Relaxed structures: Fm-3m Mg2Ge(111) on Fm-3m Rb2PtCl6(111)

7 cells of Mg2Ge(111) on 3 of Rb2PtCl6(111), with [2-31] along [1-21]; the film is strained by +1.5% and +1.5% in the plane and −0.6% along its normal. The learned potential PET-MAD placed the film on the substrate, for up to three pairs of terminations. DFT then relaxed up to 6 Å on each side of the interface, with the rest of the substrate held and the rest of the film rigid, and the same atoms of each slab alone.

The interface (72 Cl, 49 Ge, 98 Mg, 12 Pt and 24 Rb atoms), relaxed in r2SCAN+rVV10:
255
Lattice="0 12.0461 0 -10.4322 -6.0231 0 0 0 60.48" pbc="T T F"
Cl -8.774 -5.065 7.237
Cl -6.953 -1.909 7.235
Cl -8.608 0.957 7.237
Cl -5.296 0.958 7.237
Cl -1.654 0.957 7.237
Cl -10.431 4.114 7.235
Cl -3.476 4.114 7.235
Cl -5.131 6.98 7.237
Cl -1.819 6.981 7.237
Rb -10.427 -2.01 7.34
Rb -6.95 4.013 7.34
Rb -3.472 10.036 7.34
Pt -10.428 -6.021 8.578
Pt -6.951 0.002 8.578
Pt -3.474 6.025 8.578
Cl -10.431 -4.126 9.948
Cl -8.593 -0.95 9.945
Cl -5.311 -0.946 9.947
Cl -6.954 1.897 9.948
Cl -8.788 5.077 9.947
Cl -5.116 5.074 9.945
Cl -1.833 5.077 9.947
Cl -3.476 7.92 9.948
Cl -1.639 11.096 9.945
Rb -6.951 -4.013 10.046
Rb -10.429 2.01 10.046
Rb -3.474 2.01 10.046
Rb -6.955 0 12.888
Rb 0 0 12.888
Rb -3.477 6.023 12.888
Cl -8.604 -3.063 12.961
Cl -5.305 -3.063 12.961
Cl -3.477 0.103 12.961
Cl -8.783 2.96 12.961
Cl -5.127 2.96 12.961
Cl -1.828 2.96 12.961
Cl -6.955 6.126 12.961
Cl 0 6.126 12.961
Cl -1.65 8.983 12.961
Pt -6.955 -4.015 14.308
Pt -3.477 2.008 14.308
Pt 0 8.031 14.308
Cl -8.604 -4.968 15.655
Cl -6.955 -2.111 15.655
Rb -3.477 -2.008 15.727
Cl -8.783 1.055 15.655
Cl -5.127 1.055 15.655
Cl -1.828 1.055 15.655
Cl -3.477 3.912 15.655
Rb -6.955 4.015 15.727
Rb 0 4.015 15.727
Cl -5.305 7.078 15.655
Cl -1.65 7.078 15.655
Cl 0 9.936 15.655
Rb -6.955 -4.015 18.567
Cl -8.783 -1.055 18.639
Cl -5.127 -1.055 18.639
Cl -1.828 -1.055 18.639
Rb -3.477 2.008 18.567
Cl -6.955 2.111 18.639
Cl 0 2.111 18.639
Cl -8.604 4.968 18.639
Cl -5.305 4.968 18.639
Cl -1.65 4.968 18.639
Rb 0 8.031 18.567
Cl -3.477 8.134 18.639
Pt -3.477 -2.008 19.986
Pt -6.955 4.015 19.986
Pt 0 4.015 19.986
Cl -8.783 -2.96 21.333
Cl -5.127 -2.96 21.333
Cl -3.477 -0.103 21.333
Cl -8.604 3.063 21.333
Cl -5.305 3.063 21.333
Cl -1.65 3.063 21.333
Cl -6.955 5.92 21.333
Cl 0 5.92 21.333
Cl -1.828 9.086 21.333
Rb -6.955 0 21.406
Rb 0 0 21.406
Rb -3.477 6.023 21.406
Cl -2.076 1.168 23.944
Rb -0.129 3.899 24.13
Rb -3.345 10.006 24.134
Rb -6.919 4.172 24.197
Cl -3.433 4.203 24.31
Cl -1.766 7.008 24.33
Cl -5.097 7.057 24.346
Cl -8.934 -5.082 24.412
Cl -0.064 10.274 24.438
Cl -7.335 -1.899 24.642
Cl -5.098 0.519 24.713
Cl -8.236 1.259 24.699
Pt -3.383 6.053 25.72
Pt -0.038 0.034 25.863
Pt -6.878 -0.078 26.073
Rb -3.102 2.097 26.654
Rb -7.025 7.606 26.788
Rb -0.057 8.224 26.776
Cl -10.313 -4.032 27.208
Cl -1.722 -0.947 27.239
Cl -4.906 5.017 27.196
Cl -1.674 5.102 27.24
Cl -3.382 7.874 27.267
Cl -5.557 -1.554 27.457
Cl -8.777 -0.521 27.474
Cl -8.187 4.562 27.457
Cl -6.252 1.685 27.617
Mg -3.249 5.935 29.105
Mg -0.2 2.335 29.63
Mg -1.694 10.339 29.614
Mg -6.168 -2.528 29.731
Mg -9.042 0.584 29.732
Mg -7.748 4.958 29.687
Mg -4.89 1.502 29.762
Ge -2.765 3.256 30.511
Ge -5.723 6.791 30.541
Ge -1.196 7.611 30.506
Ge -8.699 -1.933 30.733
Ge -4.171 -0.983 30.735
Ge -7.236 2.433 30.804
Ge -10.176 5.881 30.753
Mg -0.826 5.01 31.427
Mg -9.728 3.293 31.55
Mg -5.181 4.218 31.463
Mg -3.683 8.413 31.453
Mg -8.183 -4.469 31.552
Mg -2.227 0.742 31.568
Mg -6.718 -0.162 31.669
Mg -2.744 3.29 33.31
Mg -5.707 6.757 33.317
Mg -1.232 7.578 33.303
Mg -8.736 -1.897 33.415
Mg -4.192 -1.034 33.423
Mg -10.185 5.875 33.424
Mg -7.196 2.456 33.465
Ge -5.206 4.167 34.312
Ge -0.765 5.01 34.304
Ge -3.712 8.439 34.312
Ge -8.185 -4.463 34.356
Ge -6.706 -0.163 34.376
Ge -2.239 0.719 34.356
Ge -9.694 3.28 34.351
Mg -6.213 -2.737 35.233
Mg -9.194 0.705 35.233
Mg -4.723 1.565 35.233
Mg -0.252 2.426 35.233
Mg -7.703 5.007 35.233
Mg -3.232 5.867 35.233
Mg -1.742 10.17 35.233
Mg -8.2 -4.457 37.065
Mg -6.71 -0.155 37.065
Mg -2.239 0.705 37.065
Mg -9.69 3.287 37.065
Mg -5.219 4.147 37.065
Mg -0.748 5.008 37.065
Mg -3.729 8.45 37.065
Ge -6.213 -2.737 37.97
Ge -9.193 0.705 37.97
Ge -4.722 1.565 37.97
Ge -0.252 2.425 37.97
Ge -7.703 5.007 37.97
Ge -3.232 5.867 37.97
Ge -1.742 10.169 37.97
Mg -8.697 -1.876 38.875
Mg -4.226 -1.016 38.875
Mg -7.206 2.426 38.875
Mg -2.735 3.286 38.875
Mg -10.187 5.867 38.875
Mg -5.716 6.728 38.875
Mg -1.245 7.588 38.875
Mg -6.213 -2.736 40.706
Mg -9.194 0.706 40.706
Mg -4.723 1.566 40.706
Mg -0.252 2.426 40.706
Mg -7.703 5.008 40.706
Mg -3.232 5.868 40.706
Mg -1.742 10.17 40.706
Ge -8.697 -1.877 41.611
Ge -4.226 -1.016 41.611
Ge -7.206 2.425 41.611
Ge -2.735 3.286 41.611
Ge -10.187 5.867 41.611
Ge -5.716 6.728 41.611
Ge -1.245 7.588 41.611
Mg -8.2 -4.458 42.516
Mg -6.71 -0.156 42.516
Mg -2.239 0.705 42.516
Mg -9.69 3.286 42.516
Mg -5.219 4.147 42.516
Mg -0.748 5.007 42.516
Mg -3.729 8.449 42.516
Mg -8.697 -1.876 44.348
Mg -4.226 -1.015 44.348
Mg -7.207 2.426 44.348
Mg -2.736 3.287 44.348
Mg -10.187 5.868 44.348
Mg -5.716 6.729 44.348
Mg -1.245 7.589 44.348
Ge -8.2 -4.458 45.253
Ge -6.71 -0.156 45.253
Ge -2.239 0.705 45.253
Ge -9.69 3.286 45.253
Ge -5.219 4.146 45.253
Ge -0.748 5.007 45.253
Ge -3.729 8.448 45.253
Mg -6.213 -2.737 46.158
Mg -9.194 0.705 46.158
Mg -4.723 1.565 46.158
Mg -0.252 2.426 46.158
Mg -7.703 5.007 46.158
Mg -3.232 5.867 46.158
Mg -1.742 10.17 46.158
Mg -8.2 -4.457 47.989
Mg -6.71 -0.155 47.989
Mg -2.239 0.705 47.989
Mg -9.69 3.287 47.989
Mg -5.219 4.147 47.989
Mg -0.748 5.008 47.989
Mg -3.729 8.45 47.989
Ge -6.213 -2.737 48.876
Ge -9.194 0.705 48.876
Ge -4.723 1.565 48.876
Ge -0.252 2.426 48.876
Ge -7.703 5.007 48.876
Ge -3.232 5.867 48.876
Ge -1.742 10.17 48.876
Mg -8.697 -1.878 49.807
Mg -4.226 -1.017 49.807
Mg -7.207 2.425 49.807
Mg -2.736 3.285 49.807
Mg -10.188 5.866 49.807
Mg -5.717 6.727 49.807
Mg -1.246 7.587 49.807
Mg -6.214 -2.736 51.601
Mg -9.195 0.706 51.601
Mg -4.724 1.566 51.601
Mg -0.253 2.427 51.601
Mg -7.704 5.008 51.601
Mg -3.233 5.868 51.601
Mg -1.743 10.171 51.601
Ge -8.695 -1.875 52.592
Ge -4.224 -1.015 52.592
Ge -7.205 2.427 52.592
Ge -2.734 3.287 52.592
Ge -10.185 5.869 52.592
Ge -5.714 6.729 52.592
Ge -1.244 7.59 52.592
Mg -8.201 -4.456 53.251
Mg -6.71 -0.154 53.251
Mg -2.239 0.707 53.251
Mg -9.691 3.288 53.251
Mg -5.22 4.149 53.251
Mg -0.749 5.009 53.251
Mg -3.73 8.451 53.251

The strained slab of Fm-3m Mg2Ge(111) alone (49 Ge and 98 Mg atoms), relaxed in r2SCAN+rVV10:
147
Lattice="0 12.0461 0 -10.4322 -6.0231 0 0 0 38.4" pbc="T T F"
Mg -6.231 -2.72 7.556
Mg -9.212 0.722 7.556
Mg -4.741 1.583 7.556
Mg -0.269 2.443 7.556
Mg -7.722 5.024 7.556
Mg -3.249 5.885 7.556
Mg -1.76 10.187 7.556
Ge -8.716 -1.861 8.226
Ge -4.245 -1 8.226
Ge -7.226 2.441 8.227
Ge -2.755 3.302 8.226
Ge -10.206 5.883 8.226
Ge -5.735 6.744 8.226
Ge -1.264 7.603 8.227
Mg -8.216 -4.441 9.215
Mg -6.726 -0.14 9.215
Mg -2.255 0.721 9.214
Mg -9.707 3.302 9.214
Mg -5.236 4.163 9.215
Mg -0.765 5.023 9.215
Mg -3.745 8.465 9.215
Mg -8.712 -1.859 11.008
Mg -4.241 -0.999 11.008
Mg -7.221 2.443 11.008
Mg -2.751 3.303 11.008
Mg -10.202 5.885 11.008
Mg -5.731 6.745 11.008
Mg -1.26 7.606 11.008
Ge -8.216 -4.44 11.94
Ge -6.726 -0.138 11.94
Ge -2.255 0.723 11.94
Ge -9.707 3.304 11.94
Ge -5.236 4.165 11.94
Ge -0.765 5.025 11.94
Ge -3.746 8.467 11.94
Mg -6.229 -2.72 12.827
Mg -9.21 0.722 12.827
Mg -4.739 1.582 12.827
Mg -0.268 2.443 12.827
Mg -7.72 5.024 12.827
Mg -3.248 5.885 12.827
Mg -1.758 10.187 12.827
Mg -8.216 -4.44 14.658
Mg -6.726 -0.138 14.658
Mg -2.255 0.723 14.658
Mg -9.707 3.304 14.658
Mg -5.236 4.165 14.658
Mg -0.765 5.025 14.658
Mg -3.745 8.467 14.658
Ge -6.229 -2.72 15.563
Ge -9.21 0.722 15.563
Ge -4.739 1.582 15.563
Ge -0.268 2.443 15.563
Ge -7.719 5.024 15.563
Ge -3.248 5.884 15.563
Ge -1.758 10.187 15.563
Mg -8.713 -1.859 16.468
Mg -4.242 -0.999 16.468
Mg -7.223 2.443 16.468
Mg -2.752 3.303 16.468
Mg -10.203 5.885 16.468
Mg -5.732 6.745 16.468
Mg -1.261 7.606 16.468
Mg -6.229 -2.719 18.3
Mg -9.21 0.723 18.3
Mg -4.739 1.583 18.3
Mg -0.268 2.444 18.3
Mg -7.72 5.025 18.3
Mg -3.249 5.885 18.3
Mg -1.758 10.188 18.3
Ge -8.713 -1.86 19.205
Ge -4.242 -0.999 19.205
Ge -7.223 2.443 19.205
Ge -2.752 3.303 19.205
Ge -10.203 5.884 19.205
Ge -5.732 6.745 19.205
Ge -1.261 7.605 19.205
Mg -8.216 -4.441 20.11
Mg -6.726 -0.138 20.11
Mg -2.255 0.722 20.11
Mg -9.707 3.303 20.11
Mg -5.236 4.164 20.11
Mg -0.765 5.024 20.11
Mg -3.745 8.466 20.11
Mg -8.713 -1.859 21.941
Mg -4.242 -0.998 21.941
Mg -7.223 2.444 21.941
Mg -2.752 3.304 21.941
Mg -10.203 5.885 21.941
Mg -5.732 6.746 21.941
Mg -1.262 7.606 21.941
Ge -8.216 -4.441 22.846
Ge -6.726 -0.139 22.846
Ge -2.255 0.722 22.846
Ge -9.707 3.303 22.846
Ge -5.236 4.163 22.846
Ge -0.764 5.024 22.846
Ge -3.745 8.466 22.846
Mg -6.229 -2.72 23.751
Mg -9.21 0.722 23.751
Mg -4.739 1.582 23.751
Mg -0.268 2.443 23.751
Mg -7.72 5.024 23.751
Mg -3.248 5.885 23.751
Mg -1.758 10.187 23.751
Mg -8.216 -4.44 25.583
Mg -6.726 -0.138 25.583
Mg -2.255 0.723 25.583
Mg -9.707 3.304 25.583
Mg -5.236 4.165 25.583
Mg -0.765 5.025 25.583
Mg -3.745 8.467 25.583
Ge -6.229 -2.72 26.469
Ge -9.21 0.722 26.469
Ge -4.739 1.583 26.469
Ge -0.268 2.443 26.469
Ge -7.72 5.024 26.469
Ge -3.249 5.885 26.469
Ge -1.758 10.187 26.469
Mg -8.714 -1.86 27.4
Mg -4.243 -1 27.4
Mg -7.223 2.442 27.4
Mg -2.752 3.302 27.4
Mg -10.204 5.884 27.4
Mg -5.733 6.744 27.4
Mg -1.262 7.604 27.4
Mg -6.23 -2.719 29.194
Mg -9.211 0.723 29.194
Mg -4.74 1.583 29.194
Mg -0.269 2.444 29.194
Mg -7.721 5.025 29.194
Mg -3.25 5.886 29.194
Mg -1.759 10.188 29.194
Ge -8.711 -1.858 30.185
Ge -4.24 -0.998 30.185
Ge -7.221 2.444 30.185
Ge -2.75 3.305 30.185
Ge -10.202 5.886 30.185
Ge -5.731 6.746 30.185
Ge -1.26 7.607 30.185
Mg -8.217 -4.438 30.844
Mg -6.727 -0.136 30.844
Mg -2.256 0.724 30.844
Mg -9.707 3.305 30.844
Mg -5.236 4.166 30.844
Mg -0.765 5.026 30.844
Mg -3.746 8.468 30.844
